Trigonal LaAuMgSb2 from first principles

LaAuMgSb2 was built from LaAuZnAs2 (P3m1; itself a constructed crystal) by replacing As by Sb, then replacing Zn by Mg.

How was it computed?
We optimised the atoms and lattice with plane-wave r2SCAN in our DFT code, keeping the symmetry. For comparison we relaxed it with the hybrid HSE06 (our DFT code), PBEsol (our DFT code) and r2SCAN+SOC (our DFT code).

Computing times, on virtual CPUs of a shared AMD EPYC server
Method | k-points | One run
r2SCAN (our DFT code) | 10×10×6 | 1.7 min on 1 CPU
r2SCAN (VASP) | 10×10×6 | not given
PBEsol (our DFT code) | 10×10×6 | 63 s on 1 CPU
r2SCAN+SOC (our DFT code) | 10×10×6 | 1.8 min on 2 CPUs
HSE06 (our DFT code) | 10×10×6 | 2.4 min on 8 CPUs
One run is the wall time to compute the 5-atom cell from scratch, at fixed geometry with those k-points, plus any analysis of its bands, orbitals and charges, which differs between methods.

Where are the atoms?
data_LaAuMgSb2
_symmetry_space_group_name_H-M 'P3m1'
_symmetry_Int_Tables_number 156
_cell_length_a 4.662
_cell_length_b 4.662
_cell_length_c 7.976
_cell_angle_alpha 90
_cell_angle_beta 90
_cell_angle_gamma 120
loop_
_atom_site_label
_atom_site_fract_x
_atom_site_fract_y
_atom_site_fract_z
Mg1 0.6667 0.3333 0.6353
Sb1 0.3333 0.6667 0.7705
Sb2 0.6667 0.3333 0.2806
La1 0 0 0.0095
Au1 0.3333 0.6667 0.2287

Mg has 4 Sb at 2.83 to 2.90 Å.

What is known of its stability?
At 0 K, r2SCAN finds no imaginary vibration at the zone centre.

What does the calculation predict?
Property | r2SCAN | HSE06 | PBEsol | r2SCAN+SOC
Band gap (eV) | 0.14 | 0.28 | 0.15 | 0.00
Formation energy (eV/atom) | −0.843 | −0.843 | −0.688 | −0.848
Volume per atom (Å³) | 30.03 | 29.85 | 29.17 | 29.96
Bulk modulus (GPa) | n/a | 53 | 53 | n/a
Shear modulus (GPa) | n/a | 23 | 18 | n/a
Debye temperature from elasticity (K) | n/a | 198 | 177 | n/a
Highest TO phonon at Γ (cm⁻¹) | 254 | 254 | 253 | n/a

The machine-learned potential PET-MAD-S 1.6 has no result, as it relaxes the crystal to another structure.